Relaxed structures from a DFT study of a Ge dangling bond (backed by two Si and one Ge) near the interface of SiO2 on relaxed Si0.25Ge0.75(001)

They can include metastable forms and reference structures, such as a clean host or a free molecule. Learned potentials proposed many of the starting structures, and made any amorphous part.

A reaction's end (Ge70H5O72Si66, charge +1), relaxed in HSE06:
213
Lattice="11.2212 0 0 0 11.2212 0 0.0683 0.5976 30.4881" pbc="T T T"
O 10.575 5.574 0.13
O 11.142 0.311 0.377
Ge 6.681 1.173 0.499
Ge 1.676 7.424 0.488
O 5.381 9.297 0.473
O 3.589 11.118 0.464
Si 4.803 4.828 0.729
Si 6.688 6.38 0.743
Si 0.975 1.482 0.808
Si 10.089 10.367 0.835
Si 9.638 4.499 0.904
Si 5.889 8.371 1.724
Si 2.767 0.382 1.823
Ge 5.679 2.935 1.927
Ge 2.912 5.822 1.878
Ge 8.347 0.19 2.031
Ge 0.11 8.643 1.967
Ge 11.063 3.039 2.109
Ge 8.317 5.755 2.34
Ge 4.178 1.613 3.33
Ge 1.466 4.411 3.332
Ge 4.302 7.271 3.288
Ge 7.056 9.823 3.325
Ge 1.588 10.032 3.317
Ge 9.87 7.28 3.426
Ge 9.714 1.601 3.515
Ge 7.015 4.19 3.591
Ge 0.042 0.142 4.742
Si 2.923 8.632 4.746
Ge 5.591 11.31 4.681
Si 2.836 3.016 4.755
Ge 0.037 5.788 4.774
Ge 5.574 5.751 4.785
Si 8.486 8.62 4.827
Si 8.445 2.945 4.989
Ge 1.442 1.604 6.125
Ge 1.479 7.23 6.117
Ge 7.068 7.173 6.136
Ge 7 1.49 6.182
Si 4.181 4.372 6.17
Si 9.867 4.388 6.198
Si 4.237 9.982 6.154
Si 9.862 9.989 6.168
Ge 2.852 0.17 7.534
Ge 5.596 2.968 7.543
Ge 5.642 8.601 7.532
Ge 0.036 2.991 7.561
Ge 2.826 5.782 7.555
Ge 8.466 5.774 7.569
Ge 0.033 8.602 7.551
Ge 8.466 11.351 7.574
Ge 4.21 1.588 9.002
Ge 9.844 1.585 8.98
Ge 7.057 4.342 8.971
Ge 1.444 4.37 8.996
Ge 4.229 7.206 8.964
Ge 9.834 7.207 8.998
Ge 1.458 9.987 8.983
Ge 7.06 9.958 8.995
Si 2.851 3.005 10.388
Si 8.477 2.982 10.368
Ge 11.219 5.75 10.392
Ge 5.618 5.763 10.361
Si 2.865 8.606 10.369
Si 8.44 8.596 10.392
Ge 0.023 11.381 10.399
Ge 5.643 11.386 10.394
Si 4.223 4.375 11.749
Ge 1.453 7.187 11.726
Si 4.241 9.971 11.744
Si 9.814 9.97 11.736
Ge 1.462 1.619 11.776
Ge 7.096 1.609 11.772
Si 9.82 4.34 11.764
Ge 7.03 7.19 11.761
Ge 5.676 3.07 13.141
Ge 8.424 5.731 13.131
Ge 11.184 8.55 13.083
Ge 2.888 11.384 13.129
Ge 11.242 3.012 13.196
Ge 2.847 5.761 13.152
Ge 5.588 8.587 13.179
Ge 8.491 11.375 13.175
Ge 1.401 9.954 14.426
Ge 4.363 1.574 14.529
Ge 9.832 7.098 14.541
Ge 9.828 1.633 14.63
Ge 4.146 7.198 14.627
Ge 7.087 9.933 14.571
Ge 1.417 4.431 14.653
Ge 7.009 4.468 14.677
Si 3.064 3.119 15.827
Si 8.503 8.53 15.916
Si 2.651 8.571 15.926
Ge 11.245 11.312 15.93
Si 8.424 3.033 16.001
Ge 5.771 11.391 15.998
Ge 11.221 5.83 16.135
Ge 5.604 5.958 16.126
H 2.22 2.139 16.823
Ge 3.845 10.287 17.048
Si 10.286 9.489 17.119
Si 1.943 0.525 17.28
Si 0.816 7.829 17.277
Si 7.216 1.571 17.368
Si 4.327 4.364 17.399
Si 7.088 7.398 17.43
Ge 9.918 4.201 17.493
H 10.938 3.148 17.953
O 8.404 0.916 18.314
O 7.778 6.274 18.362
O 3.284 5.084 18.472
O 6.514 8.548 18.457
H 4.043 9.944 18.52
Si 5.519 2.66 18.554
O 9.875 9.956 18.641
O 1.844 0.685 18.904
O 4.308 1.598 18.902
O 0.993 7.699 18.92
Si 8.883 5.484 19.232
Si 9.001 11.089 19.399
O 0.899 5.218 19.647
Si 2.925 1.578 19.743
Si 2.381 4.612 19.738
O 2.245 3.024 19.756
O 9.94 6.573 19.812
O 6.122 3.153 19.965
Si 0.32 6.69 19.997
Si 6.66 9.148 19.96
O 7.703 10.374 20.05
O 9.971 0.614 20.475
O 8.119 4.771 20.47
O 5.204 9.668 20.47
Si 6.678 4.25 21
O 7.145 7.995 20.998
O 3.015 5.073 21.132
O 5.588 5.44 21.052
O 3.229 1.063 21.219
O 3.942 7.503 21.267
O 0.678 7.133 21.496
Si 4.214 5.971 21.705
Si 4.411 8.984 21.72
Si 10.582 11.48 21.951
O 3.137 9.857 22.162
O 10.098 9.964 22.181
O 0.977 11.493 22.154
O 6.845 3.495 22.396
Si 2.579 11.369 22.383
Si 6.934 7.994 22.611
O 5.529 8.779 22.897
O 9.931 1.251 23.034
Si 0.501 6.897 23.085
O 6.902 6.488 23.171
O 4.194 5.824 23.308
O 8.143 8.713 23.345
O 11.026 5.477 23.395
Si 9.667 9.152 23.497
O 10.732 7.986 23.713
O 3.109 0.639 23.824
O 1.923 7.003 23.824
Si 6.577 3.048 23.921
O 5.21 2.214 24.065
O 7.738 2.018 24.346
Si 9.346 1.955 24.364
O 9.886 3.45 24.386
Si 3.205 6.304 24.501
Si 10.144 4.994 24.662
Si 7.177 5.923 24.67
O 6.564 4.423 24.795
O 8.774 5.828 24.837
O 9.668 10.063 24.789
Si 4.096 1.379 24.882
O 2.804 5.012 25.359
O 3.945 7.384 25.436
O 9.809 1.207 25.72
O 3.206 2.444 25.691
O 6.532 6.99 25.714
O 10.976 5.17 26.024
Si 10.223 10.898 26.012
O 4.765 11.579 25.959
O 0.614 10.766 26.119
Si 3.225 3.875 26.415
Si 5.195 7.593 26.443
O 5.221 9.157 26.87
O 4.656 4.19 27.086
Si 4.511 10.58 27.223
O 9.579 10.288 27.364
O 2.905 10.433 27.376
Si 1.423 11.023 27.504
O 2.185 3.838 27.622
Si 10.732 5.082 27.609
O 1.323 1.375 27.803
O 5.01 6.712 27.786
O 9.231 5.585 27.964
O 10.942 3.556 28.149
Si 5.24 5.167 28.225
O 0.583 6.088 28.299
Si 1.174 2.862 28.385
O 6.801 4.764 28.35
Si 10.302 9.749 28.704
O 0.637 10.229 28.676
O 5.038 11.157 28.662
O 10.347 8.154 28.88
Si 8.071 5.436 29.076
Si 0.178 7.08 29.515
H 7.438 2.324 29.744
O 4.524 4.985 29.662
O 7.534 6.832 29.75
O 1.558 2.829 29.945
O 9.5 10.386 29.946
O 8.67 4.484 30.263
Si 5.104 11.334 30.294
H 2.75 9.041 30.445
